Relaxed structures from a DFT study of tBuOH adsorbed on bare NiSi(010), in the setting Pnma, whose b is the shortest axis

They can include metastable forms and reference structures, such as a clean host or a free molecule. Learned potentials proposed many of the starting structures, and made any amorphous part.

A slab (C4H10Ni40OSi40), relaxed in r2SCAN+rVV10 with the first 32 atoms held:
95
Lattice="10.1792 0 0 0 11.0949 0 0 0 28" pbc="T T F"
Si 4.181 0.468 5
Si 9.271 0.468 5
Si 1.636 2.305 5
Si 6.726 2.305 5
Ni 5.048 3.819 5
Ni 10.138 3.819 5
Ni 2.503 4.502 5
Ni 7.593 4.502 5
Si 4.181 6.016 5
Si 9.271 6.016 5
Si 1.636 7.853 5
Si 6.726 7.853 5
Ni 5.048 9.367 5
Ni 10.138 9.367 5
Ni 2.503 10.049 5
Ni 7.593 10.049 5
Ni 2.586 1.046 6.674
Ni 7.676 1.046 6.674
Ni 0.041 1.728 6.674
Ni 5.131 1.728 6.674
Si 3.453 3.242 6.674
Si 8.543 3.242 6.674
Si 0.908 5.079 6.674
Si 5.998 5.079 6.674
Ni 2.586 6.593 6.674
Ni 7.676 6.593 6.674
Ni 0.041 7.276 6.674
Ni 5.131 7.276 6.674
Si 3.453 8.79 6.674
Si 8.543 8.79 6.674
Si 0.908 10.627 6.674
Si 5.998 10.627 6.674
Si 4.183 5.859 8.212
Si 9.267 5.869 8.205
Si 1.638 8.016 8.203
Si 6.726 8.003 8.209
Ni 7.559 4.412 8.345
Ni 5.02 9.452 8.342
Si 4.179 0.554 8.415
Si 9.256 0.563 8.428
Si 1.614 2.216 8.401
Si 6.708 2.207 8.421
Ni 5.03 3.728 8.371
Ni 10.117 3.733 8.384
Ni 2.476 4.4 8.39
Ni 10.105 9.461 8.351
Ni 2.487 10.14 8.364
Ni 7.572 10.135 8.377
Ni 2.591 6.628 9.65
Ni 7.676 6.611 9.66
Ni 0.041 7.276 9.654
Ni 5.133 7.255 9.658
Si 5.979 5.149 9.926
Si 0.876 5.185 9.909
Si 3.449 8.735 9.928
Si 8.521 8.724 9.929
Ni 2.55 1.075 10.163
Ni 7.624 1.086 10.232
Ni 5.091 1.664 10.237
Si 3.482 3.279 10.188
Si 8.556 3.299 10.156
Si 0.94 10.548 10.166
Si 5.993 10.543 10.172
Ni 10.177 1.673 10.251
Ni 2.454 4.908 11.486
Ni 7.569 4.911 11.524
Ni 10.103 8.95 11.543
Si 9.221 0.038 11.645
Si 1.572 2.716 11.626
Si 6.677 2.735 11.65
Ni 4.977 4.168 11.608
Ni 10.061 4.174 11.583
Si 4.253 6.391 11.594
Si 9.358 6.407 11.606
Si 1.738 7.489 11.604
Si 6.834 7.481 11.604
Ni 5.013 8.913 11.562
Ni 2.443 9.707 11.611
Ni 7.514 9.715 11.6
Si 4.164 0.015 11.712
H 2.584 1.095 13.013
O 1.954 1.855 13.189
H 3.365 3.961 14.105
H 0.857 4.1 14.215
H 4.198 2.45 14.523
C 2.043 2.336 14.623
H 10.087 2.654 14.632
C 3.347 3.091 14.767
C 0.826 3.206 14.844
H 2.852 0.42 15.209
H 1.079 0.514 15.259
C 2.002 1.064 15.445
H 3.456 3.436 15.797
H 0.808 3.526 15.887
H 2.053 1.32 16.504

A slab (C4H10Ni40OSi40), relaxed in r2SCAN+rVV10 with the first 32 atoms held:
95
Lattice="10.1792 0 0 0 11.0949 0 0 0 28" pbc="T T F"
Si 4.181 0.468 5
Si 9.271 0.468 5
Si 1.636 2.305 5
Si 6.726 2.305 5
Ni 5.048 3.819 5
Ni 10.138 3.819 5
Ni 2.503 4.502 5
Ni 7.593 4.502 5
Si 4.181 6.016 5
Si 9.271 6.016 5
Si 1.636 7.853 5
Si 6.726 7.853 5
Ni 5.048 9.367 5
Ni 10.138 9.367 5
Ni 2.503 10.049 5
Ni 7.593 10.049 5
Ni 2.586 1.046 6.674
Ni 7.676 1.046 6.674
Ni 0.041 1.728 6.674
Ni 5.131 1.728 6.674
Si 3.453 3.242 6.674
Si 8.543 3.242 6.674
Si 0.908 5.079 6.674
Si 5.998 5.079 6.674
Ni 2.586 6.593 6.674
Ni 7.676 6.593 6.674
Ni 0.041 7.276 6.674
Ni 5.131 7.276 6.674
Si 3.453 8.79 6.674
Si 8.543 8.79 6.674
Si 0.908 10.627 6.674
Si 5.998 10.627 6.674
Si 4.183 5.853 8.203
Si 9.271 5.866 8.21
Si 1.632 8 8.205
Si 6.728 8.009 8.212
Ni 7.564 4.417 8.342
Ni 10.104 9.457 8.346
Si 4.16 0.557 8.4
Si 9.253 0.567 8.421
Si 1.621 2.212 8.427
Si 6.724 2.22 8.415
Ni 5.032 3.729 8.363
Ni 10.116 3.735 8.377
Ni 2.471 4.409 8.35
Ni 5.021 9.468 8.389
Ni 2.482 10.136 8.383
Ni 7.575 10.14 8.371
Ni 2.586 6.593 9.655
Ni 7.678 6.614 9.659
Ni 5.136 7.241 9.651
Ni 0.042 7.258 9.662
Si 0.886 5.145 9.929
Si 5.994 5.133 9.928
Si 3.421 8.684 9.909
Si 8.524 8.72 9.927
Ni 2.541 1.101 10.247
Ni 7.636 1.109 10.235
Ni 5.096 1.7 10.161
Ni 10.168 1.688 10.233
Si 3.485 3.32 10.165
Si 8.534 3.324 10.174
Si 0.921 10.571 10.157
Si 6.028 10.589 10.189
Ni 2.469 4.918 11.542
Ni 4.998 8.961 11.486
Ni 10.115 8.959 11.524
Si 4.116 0.063 11.618
Si 1.587 2.735 11.644
Ni 4.988 4.161 11.61
Ni 10.058 4.152 11.598
Ni 7.556 4.953 11.563
Si 4.283 6.38 11.604
Si 9.378 6.386 11.604
Si 1.724 7.464 11.606
Si 6.799 7.479 11.595
Ni 2.428 9.697 11.584
Ni 7.522 9.702 11.608
Si 9.221 0.04 11.652
Si 6.707 2.753 11.719
H 5.171 1.636 13.043
O 4.498 0.908 13.186
H 3.01 9.976 14.149
H 5.507 9.702 14.173
H 2.287 0.462 14.532
C 4.444 0.432 14.622
H 6.554 11.062 14.62
C 5.6 10.572 14.829
C 3.093 10.865 14.783
H 3.756 2.391 15.209
H 5.522 2.196 15.253
C 4.567 1.699 15.442
H 2.976 10.55 15.821
H 5.606 10.228 15.865
H 4.52 1.446 16.502

A slab (C4H10Ni40OSi40), relaxed in r2SCAN+rVV10 with the first 32 atoms held:
95
Lattice="10.1792 0 0 0 11.0949 0 0 0 28" pbc="T T F"
Si 4.181 0.468 5
Si 9.271 0.468 5
Si 1.636 2.305 5
Si 6.726 2.305 5
Ni 5.048 3.819 5
Ni 10.138 3.819 5
Ni 2.503 4.502 5
Ni 7.593 4.502 5
Si 4.181 6.016 5
Si 9.271 6.016 5
Si 1.636 7.853 5
Si 6.726 7.853 5
Ni 5.048 9.367 5
Ni 10.138 9.367 5
Ni 2.503 10.049 5
Ni 7.593 10.049 5
Ni 2.586 1.046 6.674
Ni 7.676 1.046 6.674
Ni 0.041 1.728 6.674
Ni 5.131 1.728 6.674
Si 3.453 3.242 6.674
Si 8.543 3.242 6.674
Si 0.908 5.079 6.674
Si 5.998 5.079 6.674
Ni 2.586 6.593 6.674
Ni 7.676 6.593 6.674
Ni 0.041 7.276 6.674
Ni 5.131 7.276 6.674
Si 3.453 8.79 6.674
Si 8.543 8.79 6.674
Si 0.908 10.627 6.674
Si 5.998 10.627 6.674
Si 4.181 5.865 8.208
Si 9.272 5.853 8.203
Si 1.638 8.01 8.211
Si 6.722 8.001 8.205
Ni 2.475 4.416 8.342
Ni 5.015 9.458 8.345
Si 4.163 0.567 8.421
Si 9.249 0.558 8.402
Si 1.634 2.22 8.415
Si 6.711 2.211 8.428
Ni 5.027 3.734 8.377
Ni 10.121 3.729 8.363
Ni 7.56 4.408 8.351
Ni 10.11 9.469 8.39
Ni 2.485 10.141 8.371
Ni 7.572 10.137 8.384
Ni 0.046 7.241 9.649
Ni 2.588 6.614 9.656
Ni 7.675 6.593 9.653
Ni 5.132 7.258 9.66
Si 0.904 5.134 9.928
Si 5.976 5.145 9.929
Si 3.434 8.72 9.925
Si 8.51 8.684 9.909
Ni 2.546 1.11 10.237
Ni 0.006 1.699 10.164
Ni 5.079 1.688 10.233
Si 3.446 3.325 10.173
Si 8.575 3.321 10.167
Si 0.937 10.59 10.189
Si 6.012 10.57 10.157
Ni 7.633 1.101 10.252
Ni 7.559 4.92 11.543
Ni 5.025 8.958 11.524
Ni 10.088 8.959 11.485
Si 4.132 0.039 11.65
Si 9.207 0.059 11.627
Si 6.676 2.737 11.645
Ni 4.969 4.154 11.599
Ni 10.078 4.163 11.611
Ni 2.467 4.956 11.563
Si 4.289 6.388 11.604
Si 9.373 6.381 11.604
Si 1.709 7.477 11.592
Si 6.814 7.462 11.606
Ni 2.432 9.701 11.607
Ni 7.517 9.695 11.584
Si 1.619 2.757 11.716
H 0.064 1.658 13.025
O 9.598 0.91 13.194
H 0.699 9.801 14.091
H 8.369 9.828 14.209
H 1.631 0.159 14.504
H 7.518 0.234 14.648
C 9.669 0.412 14.624
C 0.743 10.669 14.754
C 8.399 10.716 14.847
H 0.425 2.267 15.22
H 8.829 2.288 15.285
C 9.716 1.677 15.457
H 0.837 10.315 15.783
H 8.368 10.387 15.887
H 9.759 1.408 16.513

A slab (C4H10Ni40OSi40), relaxed in r2SCAN+rVV10 with the first 32 atoms held:
95
Lattice="10.1792 0 0 0 11.0949 0 0 0 28" pbc="T T F"
Si 4.181 0.468 5
Si 9.271 0.468 5
Si 1.636 2.305 5
Si 6.726 2.305 5
Ni 5.048 3.819 5
Ni 10.138 3.819 5
Ni 2.503 4.502 5
Ni 7.593 4.502 5
Si 4.181 6.016 5
Si 9.271 6.016 5
Si 1.636 7.853 5
Si 6.726 7.853 5
Ni 5.048 9.367 5
Ni 10.138 9.367 5
Ni 2.503 10.049 5
Ni 7.593 10.049 5
Ni 2.586 1.046 6.674
Ni 7.676 1.046 6.674
Ni 0.041 1.728 6.674
Ni 5.131 1.728 6.674
Si 3.453 3.242 6.674
Si 8.543 3.242 6.674
Si 0.908 5.079 6.674
Si 5.998 5.079 6.674
Ni 2.586 6.593 6.674
Ni 7.676 6.593 6.674
Ni 0.041 7.276 6.674
Ni 5.131 7.276 6.674
Si 3.453 8.79 6.674
Si 8.543 8.79 6.674
Si 0.908 10.627 6.674
Si 5.998 10.627 6.674
Si 4.183 5.86 8.213
Si 9.267 5.869 8.206
Si 1.639 8.015 8.204
Si 6.725 8.002 8.21
Ni 7.559 4.412 8.346
Ni 5.019 9.452 8.343
Si 4.179 0.554 8.415
Si 9.254 0.561 8.426
Si 1.615 2.217 8.4
Si 6.708 2.208 8.421
Ni 5.03 3.729 8.37
Ni 10.117 3.733 8.382
Ni 2.476 4.401 8.39
Ni 10.105 9.46 8.35
Ni 2.487 10.14 8.363
Ni 7.57 10.134 8.377
Ni 2.591 6.628 9.652
Ni 7.676 6.611 9.662
Ni 0.041 7.276 9.654
Ni 5.133 7.255 9.662
Si 5.978 5.148 9.927
Si 0.876 5.185 9.91
Si 3.45 8.736 9.929
Si 8.52 8.724 9.929
Ni 2.551 1.075 10.162
Ni 7.622 1.086 10.233
Ni 5.091 1.665 10.235
Ni 10.174 1.673 10.243
Si 3.485 3.28 10.189
Si 8.555 3.298 10.156
Si 0.94 10.549 10.165
Si 5.987 10.546 10.175
Ni 2.453 4.906 11.486
Ni 7.57 4.909 11.524
Ni 10.103 8.951 11.542
Si 9.22 0.039 11.642
Si 1.57 2.709 11.614
Ni 4.977 4.166 11.611
Ni 10.062 4.172 11.584
Si 4.253 6.388 11.598
Si 9.357 6.406 11.605
Si 1.739 7.491 11.605
Si 6.832 7.484 11.604
Ni 5.01 8.918 11.565
Ni 2.443 9.709 11.61
Ni 7.513 9.717 11.597
Si 4.16 0.025 11.722
Si 6.676 2.733 11.653
H 2.607 1.14 13.064
O 1.929 1.865 13.186
H 0.392 3.888 14.101
H 2.887 4.133 14.264
H 9.816 2.303 14.399
C 1.786 2.314 14.624
C 0.431 2.982 14.715
H 3.894 2.763 14.77
C 2.932 3.258 14.917
H 1.045 0.353 15.133
H 2.807 0.527 15.286
C 1.848 1.031 15.427
H 0.251 3.273 15.752
H 2.869 3.594 15.954
H 1.74 1.266 16.487

A slab (C4H10Ni40OSi40), relaxed in r2SCAN+rVV10 with the first 32 atoms held:
95
Lattice="10.1792 0 0 0 11.0949 0 0 0 28" pbc="T T F"
Si 4.181 0.468 5
Si 9.271 0.468 5
Si 1.636 2.305 5
Si 6.726 2.305 5
Ni 5.048 3.819 5
Ni 10.138 3.819 5
Ni 2.503 4.502 5
Ni 7.593 4.502 5
Si 4.181 6.016 5
Si 9.271 6.016 5
Si 1.636 7.853 5
Si 6.726 7.853 5
Ni 5.048 9.367 5
Ni 10.138 9.367 5
Ni 2.503 10.049 5
Ni 7.593 10.049 5
Ni 2.586 1.046 6.674
Ni 7.676 1.046 6.674
Ni 0.041 1.728 6.674
Ni 5.131 1.728 6.674
Si 3.453 3.242 6.674
Si 8.543 3.242 6.674
Si 0.908 5.079 6.674
Si 5.998 5.079 6.674
Ni 2.586 6.593 6.674
Ni 7.676 6.593 6.674
Ni 0.041 7.276 6.674
Ni 5.131 7.276 6.674
Si 3.453 8.79 6.674
Si 8.543 8.79 6.674
Si 0.908 10.627 6.674
Si 5.998 10.627 6.674
Si 4.186 5.859 8.2
Si 9.27 5.861 8.204
Si 1.636 8.012 8.204
Si 6.717 8.011 8.209
Ni 2.472 4.414 8.338
Si 4.159 0.564 8.413
Si 9.269 0.563 8.423
Si 1.62 2.216 8.412
Si 6.717 2.211 8.418
Ni 5.033 3.731 8.373
Ni 10.117 3.732 8.367
Ni 7.564 4.41 8.358
Ni 5.004 9.468 8.385
Ni 10.114 9.462 8.365
Ni 2.482 10.136 8.369
Ni 7.58 10.141 8.354
Ni 2.585 6.604 9.631
Ni 7.676 6.614 9.655
Ni 0.04 7.252 9.65
Ni 5.109 7.267 9.655
Si 0.892 5.142 9.923
Si 5.973 5.165 9.922
Si 8.516 8.718 9.915
Si 3.371 8.725 9.986
Ni 2.546 1.116 10.221
Ni 7.648 1.1 10.232
Ni 0.014 1.667 10.243
Ni 5.088 1.686 10.218
Si 3.471 3.335 10.158
Si 8.587 3.315 10.171
Si 0.996 10.517 10.209
Si 6.081 10.549 10.16
Ni 2.468 4.948 11.548
Ni 7.556 4.929 11.528
Ni 10.09 8.92 11.524
Ni 5.035 8.951 11.507
Si 4.129 11.08 11.515
Si 9.231 0.023 11.638
Si 6.684 2.751 11.623
Ni 4.975 4.169 11.598
Ni 10.07 4.177 11.617
Si 4.288 6.396 11.61
Si 9.356 6.398 11.607
Si 1.689 7.395 11.569
Si 6.823 7.462 11.611
Ni 7.537 9.679 11.628
Si 1.6 2.755 11.654
Ni 2.427 9.616 11.803
H 0.893 10.487 13.561
O 1.857 10.391 13.656
H 4.045 9.111 14.379
H 1.911 7.816 14.522
H 4.106 10.796 14.921
H 0.411 8.604 15.041
C 2.142 9.909 15.014
C 3.651 9.822 15.11
C 1.49 8.55 15.212
H 2.018 0.83 15.775
H 0.492 11.026 15.858
C 1.576 10.948 15.971
H 3.939 9.49 16.108
H 1.657 8.199 16.232
H 1.788 10.666 17.003

A slab (C4H10Ni40OSi40), relaxed in rev-vdW-DF2 with the first 32 atoms held:
95
Lattice="10.2708 0 0 0 11.1947 0 0 0 28.252" pbc="T T F"
Si 4.219 0.472 5.045
Si 9.354 0.472 5.045
Si 1.651 2.326 5.045
Si 6.787 2.326 5.045
Ni 5.093 3.853 5.045
Ni 10.229 3.853 5.045
Ni 2.526 4.543 5.045
Ni 7.661 4.543 5.045
Si 4.219 6.07 5.045
Si 9.354 6.07 5.045
Si 1.651 7.924 5.045
Si 6.787 7.924 5.045
Ni 5.093 9.451 5.045
Ni 10.229 9.451 5.045
Ni 2.526 10.139 5.045
Ni 7.661 10.139 5.045
Ni 2.609 1.055 6.734
Ni 7.745 1.055 6.734
Ni 0.041 1.744 6.734
Ni 5.177 1.744 6.734
Si 3.484 3.271 6.734
Si 8.62 3.271 6.734
Si 0.916 5.125 6.734
Si 6.052 5.125 6.734
Ni 2.609 6.652 6.734
Ni 7.745 6.652 6.734
Ni 0.041 7.341 6.734
Ni 5.177 7.341 6.734
Si 3.484 8.869 6.734
Si 8.62 8.869 6.734
Si 0.916 10.723 6.734
Si 6.052 10.723 6.734
Si 4.194 0.501 8.428
Si 9.324 0.508 8.437
Si 1.634 2.301 8.435
Si 6.772 2.293 8.447
Ni 5.08 3.827 8.412
Ni 10.214 3.824 8.422
Ni 2.51 4.52 8.406
Ni 7.644 4.508 8.416
Si 4.202 6.025 8.368
Si 9.338 6.018 8.369
Si 1.635 7.972 8.377
Si 6.767 7.959 8.369
Ni 5.074 9.476 8.399
Ni 2.51 10.171 8.411
Ni 7.647 10.165 8.432
Ni 10.212 9.493 8.457
Ni 7.73 6.641 9.991
Ni 2.613 6.681 9.995
Ni 0.038 7.308 9.992
Ni 5.17 7.321 9.98
Ni 5.152 1.72 10.149
Si 3.503 3.302 10.14
Si 0.938 5.148 10.065
Si 6.045 5.133 10.07
Si 8.589 8.792 10.052
Si 3.495 8.856 10.064
Si 6.045 10.714 10.13
Ni 2.607 1.098 10.166
Ni 7.717 1.088 10.21
Ni 0.023 1.722 10.16
Si 8.636 3.29 10.161
Si 0.96 10.741 10.163
Ni 2.519 4.68 11.643
Ni 10.184 9.332 11.562
Ni 5.068 9.354 11.638
Ni 7.583 9.989 11.632
Si 9.3 0.241 11.693
Si 1.693 2.553 11.746
Ni 5.04 3.964 11.678
Ni 10.213 3.956 11.657
Ni 7.616 4.638 11.658
Si 4.277 6.137 11.743
Si 9.383 6.087 11.72
Si 1.679 7.897 11.716
Ni 2.501 10.045 11.667
Si 4.222 0.309 11.771
Si 6.74 2.505 11.754
Si 6.784 7.825 11.758
H 10.25 1.867 13.153
O 9.564 1.136 13.3
H 8.091 10.278 14.245
H 0.353 10.053 14.322
H 7.328 0.653 14.642
C 9.498 0.666 14.743
H 1.36 0.252 14.8
C 8.155 11.168 14.892
C 0.405 10.931 14.983
H 8.751 2.625 15.305
H 0.262 2.468 15.388
C 9.578 1.947 15.56
H 8.038 10.837 15.935
H 0.391 10.584 16.027
H 9.513 1.699 16.629

A slab (C4H10Ni40OSi40), relaxed in vdW-DF2 with the first 32 atoms held:
95
Lattice="10.5823 0 0 0 11.5342 0 0 0 29.1088" pbc="T T F"
Si 4.347 0.486 5.198
Si 9.638 0.486 5.198
Si 1.701 2.396 5.198
Si 6.992 2.396 5.198
Ni 5.248 3.97 5.198
Ni 10.54 3.97 5.198
Ni 2.602 4.68 5.198
Ni 7.894 4.68 5.198
Si 4.347 6.254 5.198
Si 9.638 6.254 5.198
Si 1.701 8.164 5.198
Si 6.992 8.164 5.198
Ni 5.248 9.738 5.198
Ni 10.54 9.738 5.198
Ni 2.602 10.447 5.198
Ni 7.894 10.447 5.198
Ni 2.688 1.087 6.938
Ni 7.98 1.087 6.938
Ni 0.043 1.796 6.938
Ni 5.334 1.796 6.938
Si 3.59 3.37 6.938
Si 8.881 3.37 6.938
Si 0.944 5.28 6.938
Si 6.236 5.28 6.938
Ni 2.688 6.854 6.938
Ni 7.98 6.854 6.938
Ni 0.043 7.564 6.938
Ni 5.334 7.564 6.938
Si 3.59 9.138 6.938
Si 8.881 9.138 6.938
Si 0.944 11.048 6.938
Si 6.236 11.048 6.938
Si 4.312 0.477 8.645
Si 4.312 6.219 8.63
Si 9.603 6.216 8.633
Si 1.666 8.203 8.638
Si 6.953 8.185 8.635
Ni 5.247 9.773 8.648
Si 9.592 0.484 8.651
Si 1.669 2.41 8.654
Si 6.968 2.402 8.672
Ni 5.253 3.989 8.66
Ni 10.543 3.987 8.667
Ni 2.605 4.646 8.659
Ni 7.897 4.637 8.666
Ni 10.542 9.792 8.712
Ni 2.607 10.433 8.652
Ni 7.897 10.426 8.675
Ni 2.663 6.916 10.345
Ni 7.941 6.87 10.344
Ni 0.012 7.503 10.35
Ni 5.302 7.509 10.335
Ni 2.674 1.153 10.399
Ni 0.006 1.744 10.405
Ni 5.297 1.747 10.39
Si 3.615 3.341 10.409
Si 8.907 3.339 10.424
Si 0.977 5.333 10.375
Si 6.248 5.312 10.382
Si 8.86 9.034 10.359
Si 3.619 9.098 10.375
Si 1.008 11.112 10.431
Si 6.233 11.095 10.392
Ni 7.934 1.153 10.471
Ni 10.503 9.704 11.829
Ni 5.21 4.036 11.942
Ni 10.544 4.027 11.92
Ni 2.603 4.719 11.911
Ni 7.861 4.673 11.936
Ni 5.234 9.74 11.915
Ni 7.826 10.348 11.885
Ni 2.604 10.399 11.938
Si 9.567 0.272 11.988
Si 1.691 8.262 12.049
Si 4.34 0.358 12.107
Si 6.923 2.544 12.097
Si 1.736 2.587 12.069
Si 9.624 6.144 12.056
Si 4.354 6.194 12.066
Si 6.956 8.205 12.094
H 10.54 1.855 13.58
O 9.823 1.171 13.685
H 8.235 10.717 14.672
H 0.189 10.371 14.794
H 7.547 0.776 15.045
H 1.249 0.185 15.24
C 9.716 0.703 15.172
C 8.333 0.066 15.307
C 0.279 11.254 15.43
H 9.062 2.706 15.71
H 0.236 2.465 15.829
C 9.844 1.996 15.984
H 8.191 11.289 16.345
H 0.248 10.934 16.475
H 9.746 1.761 17.047
